Relaxed point defects in Mg2C3 (Pnnm)

Each is one defect in a periodic cell, named by the atoms that it adds and removes. Nearby atoms may have rearranged, and its site needn't be the most stable one. Unless it was free, the lattice is the bulk crystal's, which may come from another functional.

One interstitial N atom (C48Mg32N, charge +1), loosely relaxed in HSE06:
81
Lattice="-10.5282 0 0 -5.2641 -6.4013 7.435 -5.2641 6.4013 7.435" pbc="T T T"
C -6.363 0.774 3.638
Mg -12.61 -1.305 3.703
Mg -7.358 -1.305 3.713
C -9.445 -0.715 3.707
C -4.189 -0.717 3.702
C -10.54 0.022 3.692
C -5.279 0.027 3.665
C -11.633 0.757 3.691
Mg -8.473 1.37 3.69
Mg -3.207 1.36 3.704
Mg -5.848 -4.467 5.548
C -14.298 -3.852 5.538
C -13.181 3.151 5.544
C -12.078 3.875 5.517
C -6.784 3.906 5.524
Mg -9.999 4.42 5.466
Mg -4.704 4.509 5.5
Mg -11.118 -4.361 5.578
C -9.001 -3.911 5.604
C -7.917 -3.152 5.589
C -13.203 -3.115 5.55
C -12.113 -2.372 5.564
C -6.838 -2.4 5.578
Mg -9.977 -1.788 5.581
Mg -4.73 -1.797 5.581
Mg -11.098 1.81 5.569
Mg -5.845 1.833 5.558
C -14.282 2.43 5.584
C -8.979 2.444 5.576
C -7.884 3.18 5.552
C -5.272 -6.371 7.433
C -6.31 -5.558 7.441
Mg -13.901 -4.933 7.43
Mg -12.627 -1.312 7.443
Mg -7.353 -1.288 7.433
C -14.73 -0.723 7.446
C -9.455 -0.703 7.439
C -10.551 0.029 7.439
C -5.287 0.024 7.445
C -11.649 0.76 7.438
C -6.372 0.773 7.444
Mg -13.757 1.324 7.443
Mg -8.466 1.358 7.439
Mg -12.775 4.783 7.416
Mg -7.041 4.959 7.417
C -9.117 5.455 7.405
C -14.779 5.595 7.424
C -11.525 -6.265 7.469
N -11.841 -5.014 7.484
Mg -8.382 -4.952 7.459
C -10.164 6.102 7.579
Mg -16.367 -4.458 9.333
Mg -11.102 -4.34 9.331
C -14.283 -3.857 9.332
C -8.992 -3.888 9.301
C -13.195 -3.108 9.329
C -7.905 -3.132 9.299
C -12.114 -2.352 9.324
C -6.825 -2.384 9.293
Mg -15.244 -1.794 9.318
Mg -9.981 -1.775 9.293
Mg -16.38 1.844 9.327
Mg -11.107 1.816 9.295
C -14.281 2.43 9.309
C -8.992 2.454 9.3
C -13.184 3.157 9.333
C -7.899 3.194 9.31
C -12.084 3.886 9.343
C -6.801 3.924 9.329
Mg -10.009 4.424 9.45
Mg -15.234 4.515 9.351
Mg -17.878 -1.301 11.164
Mg -12.617 -1.293 11.179
C -14.724 -0.706 11.213
C -9.443 -0.7 11.158
C -15.813 0.039 11.237
C -10.54 0.034 11.175
C -11.633 0.77 11.177
Mg -13.74 1.36 11.187
Mg -8.476 1.375 11.183
C -16.897 0.787 11.252

One interstitial N atom (C48Mg32N, atomic moments summing to 0.5 μB), relaxed in HSE06:
81
Lattice="-10.5282 0 0 -5.2641 -6.4013 7.435 -5.2641 6.4013 7.435" pbc="T T T"
Mg -12.594 -1.377 3.705
Mg -7.332 -1.373 3.688
C -4.154 -0.831 3.701
C -9.447 -0.74 3.68
C -5.228 -0.077 3.748
C -10.543 -0.001 3.691
C -11.654 0.71 3.718
Mg -3.239 1.28 3.737
C -6.3 0.687 3.781
Mg -8.382 1.248 3.814
C -9.013 -3.94 5.546
Mg -9.982 -1.86 5.538
Mg -11.112 1.872 5.538
C -13.177 3.214 5.543
C -7.918 3.2 5.523
C -6.825 3.937 5.5
C -12.093 3.96 5.547
Mg -9.997 4.534 5.511
Mg -4.724 4.553 5.545
Mg -11.123 -4.524 5.582
Mg -5.849 -4.548 5.556
C -14.259 -3.945 5.568
C -13.174 -3.201 5.58
C -7.918 -3.207 5.557
C -12.083 -2.453 5.589
C -6.821 -2.473 5.553
Mg -4.708 -1.888 5.573
Mg -5.818 1.878 5.571
C -14.262 2.466 5.55
C -9.012 2.466 5.553
C -6.467 -5.76 7.308
Mg -7.341 -1.271 7.332
C -9.423 -0.661 7.322
C -11.666 -5.644 7.431
Mg -13.827 -5.065 7.448
Mg -8.543 -5.126 7.353
Mg -12.592 -1.267 7.376
C -14.705 -0.716 7.392
C -5.264 0.032 7.407
C -10.527 0.057 7.363
C -11.629 0.778 7.404
C -6.349 0.784 7.42
Mg -13.739 1.373 7.413
Mg -8.456 1.383 7.411
Mg -7.404 5.013 7.378
Mg -12.633 5.074 7.409
C -9.52 5.619 7.38
C -14.752 5.66 7.412
N -14.924 -3.902 8.876
Mg -16.698 -4.673 9.203
Mg -15.378 -1.909 9.17
Mg -11.119 -4.586 9.322
C -8.963 -4.096 9.269
C -7.981 -3.214 9.264
C -7.029 -2.3 9.257
C -11.706 -2.223 9.262
Mg -9.664 -1.703 9.25
Mg -16.365 1.875 9.278
Mg -11.107 1.869 9.269
C -14.269 2.469 9.269
C -9.002 2.454 9.276
C -13.178 3.21 9.266
C -7.913 3.198 9.269
C -12.088 3.95 9.259
C -6.826 3.944 9.258
Mg -9.983 4.528 9.259
Mg -15.253 4.551 9.261
C -12.781 -2.9 9.362
C -13.722 -3.875 9.506
Mg -12.62 -1.282 11.142
C -14.742 -0.776 11.06
C -15.803 0.007 11.106
C -16.869 0.784 11.149
C -11.644 0.766 11.12
Mg -13.763 1.352 11.119
Mg -8.453 1.377 11.146
Mg -17.866 -1.276 11.178
C -9.43 -0.664 11.187
C -10.538 0.05 11.154
C -15.857 -0.012 14.841
C -10.609 -0.046 14.8

One interstitial N atom (C48Mg32N, charge -1), loosely relaxed in HSE06:
81
Lattice="-10.5282 0 0 -5.2641 -6.4013 7.435 -5.2641 6.4013 7.435" pbc="T T T"
Mg -12.612 -1.387 3.712
Mg -7.334 -1.35 3.693
C -4.178 -0.832 3.708
C -9.445 -0.726 3.675
C -5.247 -0.063 3.734
C -10.555 -0.01 3.706
C -6.309 0.711 3.749
Mg -3.255 1.272 3.748
C -11.677 0.678 3.752
Mg -8.413 1.316 3.761
Mg -9.982 -1.845 5.548
Mg -11.114 1.867 5.545
C -13.18 3.212 5.546
C -7.925 3.195 5.512
C -6.832 3.928 5.482
C -12.097 3.96 5.542
Mg -9.992 4.53 5.495
Mg -4.733 4.557 5.527
Mg -11.124 -4.514 5.589
Mg -5.834 -4.544 5.595
C -14.253 -3.935 5.574
C -9.01 -3.936 5.558
C -13.167 -3.194 5.577
C -7.916 -3.2 5.567
C -6.823 -2.461 5.559
C -12.075 -2.447 5.58
Mg -4.703 -1.888 5.591
Mg -5.826 1.877 5.557
C -14.263 2.461 5.563
C -9.023 2.463 5.565
C -6.485 -5.797 7.307
Mg -7.33 -1.26 7.346
C -9.407 -0.634 7.322
C -11.66 -5.646 7.425
Mg -8.549 -5.145 7.352
Mg -12.55 -1.305 7.43
C -14.7 -0.74 7.424
C -15.776 0.021 7.422
C -10.516 0.075 7.369
C -11.623 0.787 7.417
C -6.325 0.79 7.417
Mg -13.736 1.352 7.423
Mg -8.441 1.39 7.409
Mg -7.413 4.995 7.359
Mg -12.641 5.087 7.397
C -14.756 5.647 7.402
C -9.526 5.6 7.374
C -5.355 6.334 7.359
Mg -13.845 -5.027 7.499
N -14.989 -4 8.864
Mg -16.74 -4.705 9.224
Mg -15.348 -2.022 9.2
Mg -9.698 -1.712 9.248
Mg -11.131 -4.487 9.282
C -8.915 -4.13 9.269
C -7.972 -3.203 9.266
C -12.794 -2.933 9.308
C -7.043 -2.268 9.26
C -11.69 -2.226 9.255
Mg -16.354 1.871 9.285
Mg -11.106 1.869 9.285
C -14.261 2.464 9.279
C -9 2.458 9.282
C -13.178 3.214 9.269
C -7.911 3.2 9.271
C -6.822 3.944 9.254
C -12.095 3.963 9.256
Mg -9.992 4.533 9.26
Mg -15.253 4.557 9.259
C -13.736 -3.835 9.478
Mg -12.584 -1.329 11.05
C -14.732 -0.774 11.056
C -15.791 0.009 11.106
C -11.631 0.789 11.146
Mg -13.749 1.341 11.138
Mg -17.864 -1.262 11.172
C -9.421 -0.643 11.19
C -10.527 0.073 11.172
C -16.857 0.791 11.155
Mg -8.447 1.387 11.161
C -15.859 -0.021 14.834

One interstitial N atom (C48Mg32N, charge -3), relaxed in HSE06:
81
Lattice="-10.5282 0 0 -5.2641 -6.4013 7.435 -5.2641 6.4013 7.435" pbc="T T T"
Mg -12.653 -1.251 3.531
C -5.322 0.047 3.647
C -4.237 -0.712 3.662
C -10.524 -0.032 3.75
C -11.603 0.739 3.713
C -6.395 0.796 3.651
Mg -8.495 1.342 3.671
Mg -7.342 -1.336 3.759
C -9.456 -0.793 3.78
Mg -3.202 1.314 3.756
C -12.269 -2.392 5.209
C -13.265 -3.199 5.37
C -8.878 -4.002 5.454
C -7.848 -3.198 5.512
Mg -4.658 -1.893 5.528
Mg -5.829 1.854 5.54
C -12.097 3.91 5.546
Mg -4.71 4.513 5.533
Mg -5.862 -4.51 5.565
C -14.3 -4.024 5.592
C -6.781 -2.404 5.588
Mg -11.076 1.82 5.579
C -14.258 2.406 5.604
C -8.986 2.48 5.55
C -13.176 3.155 5.57
C -7.895 3.217 5.59
C -6.8 3.946 5.644
Mg -10.012 4.554 5.592
Mg -10.054 -1.969 5.848
Mg -11.152 -4.373 5.865
C -11.762 -5.919 7.43
C -6.378 -5.644 7.43
Mg -13.797 -5.116 7.433
Mg -8.54 -4.971 7.432
N -10.842 -3.065 7.433
Mg -12.491 -1.764 7.431
Mg -7.256 -1.284 7.432
C -14.671 -0.83 7.429
C -9.266 -0.514 7.428
C -15.717 -0.033 7.429
C -10.426 0.086 7.429
C -11.596 0.711 7.429
C -6.241 0.779 7.429
Mg -13.678 1.198 7.432
Mg -8.349 1.435 7.432
Mg -12.705 4.945 7.431
Mg -7.359 5.11 7.431
C -14.793 5.581 7.429
C -9.431 5.66 7.429
C -10.604 6.291 7.429
C -5.321 6.377 7.429
Mg -11.153 -4.376 8.998
Mg -10.053 -1.967 9.013
C -6.799 3.945 9.217
Mg -16.393 -4.512 9.297
C -14.301 -4.023 9.271
C -7.849 -3.198 9.349
C -6.781 -2.404 9.275
Mg -15.187 -1.89 9.333
Mg -11.077 1.817 9.282
Mg -16.359 1.852 9.321
C -14.259 2.407 9.258
C -8.986 2.481 9.312
C -13.177 3.155 9.292
C -7.895 3.218 9.272
C -12.097 3.909 9.316
Mg -15.237 4.516 9.328
Mg -10.012 4.556 9.269
C -8.879 -4.001 9.408
C -13.266 -3.199 9.492
C -12.269 -2.392 9.652
Mg -17.87 -1.335 11.102
C -9.457 -0.794 11.083
C -10.525 -0.034 11.114
Mg -13.73 1.314 11.105
C -14.766 -0.712 11.202
C -15.851 0.048 11.218
C -11.603 0.738 11.152
C -16.924 0.797 11.214
Mg -8.496 1.343 11.19
Mg -12.655 -1.251 11.33

One interstitial N atom (C48Mg32N, charge -2, atomic moments summing to 0.7 μB), loosely relaxed in HSE06:
81
Lattice="-10.5282 0 0 -5.2641 -6.4013 7.435 -5.2641 6.4013 7.435" pbc="T T T"
Mg -12.637 -1.264 3.553
C -6.385 0.774 3.649
Mg -7.349 -1.341 3.75
C -4.219 -0.725 3.67
C -10.529 -0.021 3.733
C -5.309 0.028 3.653
C -11.61 0.747 3.694
Mg -8.481 1.338 3.683
Mg -3.212 1.33 3.71
C -9.459 -0.781 3.772
C -12.188 -2.451 5.213
C -13.23 -3.207 5.38
Mg -4.68 -1.88 5.536
Mg -5.827 1.851 5.532
Mg -4.701 4.518 5.535
Mg -5.851 -4.523 5.579
C -14.291 -3.988 5.586
C -8.935 -3.979 5.553
C -7.881 -3.196 5.572
C -6.799 -2.428 5.589
Mg -11.084 1.818 5.572
C -14.255 2.415 5.579
C -8.984 2.472 5.551
C -13.17 3.161 5.561
C -7.891 3.208 5.585
C -12.086 3.91 5.55
C -6.794 3.936 5.631
Mg -9.995 4.543 5.582
Mg -11.143 -4.422 5.837
Mg -10.073 -1.918 5.817
C -11.714 -5.893 7.435
C -6.352 -5.663 7.433
Mg -13.75 -5.093 7.43
Mg -8.466 -5.075 7.432
N -11.132 -2.948 7.443
Mg -12.604 -1.583 7.424
Mg -7.275 -1.289 7.431
C -14.688 -0.81 7.433
C -9.291 -0.54 7.433
C -15.74 -0.017 7.433
C -10.447 0.072 7.433
C -11.617 0.696 7.433
C -6.264 0.783 7.434
Mg -13.703 1.25 7.431
Mg -8.37 1.425 7.43
Mg -12.671 4.958 7.43
Mg -7.331 5.071 7.428
C -14.75 5.59 7.433
C -9.412 5.631 7.433
C -10.566 6.289 7.434
C -5.284 6.37 7.433
Mg -11.134 -4.424 9.031
Mg -10.067 -1.924 9.046
C -6.795 3.935 9.226
Mg -16.381 -4.521 9.284
C -14.293 -3.991 9.277
C -8.928 -3.984 9.315
C -7.877 -3.198 9.294
C -6.797 -2.426 9.273
Mg -15.21 -1.883 9.324
Mg -11.084 1.821 9.29
Mg -16.354 1.855 9.332
C -14.255 2.413 9.285
C -8.984 2.471 9.311
C -13.17 3.16 9.302
C -7.891 3.207 9.274
C -12.088 3.91 9.311
Mg -15.231 4.514 9.325
Mg -9.998 4.538 9.28
C -13.231 -3.211 9.475
C -12.188 -2.453 9.638
Mg -17.876 -1.341 11.114
C -9.459 -0.78 11.084
C -10.529 -0.019 11.124
C -14.746 -0.726 11.185
C -15.837 0.028 11.204
C -11.61 0.748 11.163
C -16.913 0.774 11.21
Mg -13.742 1.332 11.158
Mg -8.481 1.34 11.181
Mg -12.636 -1.264 11.303
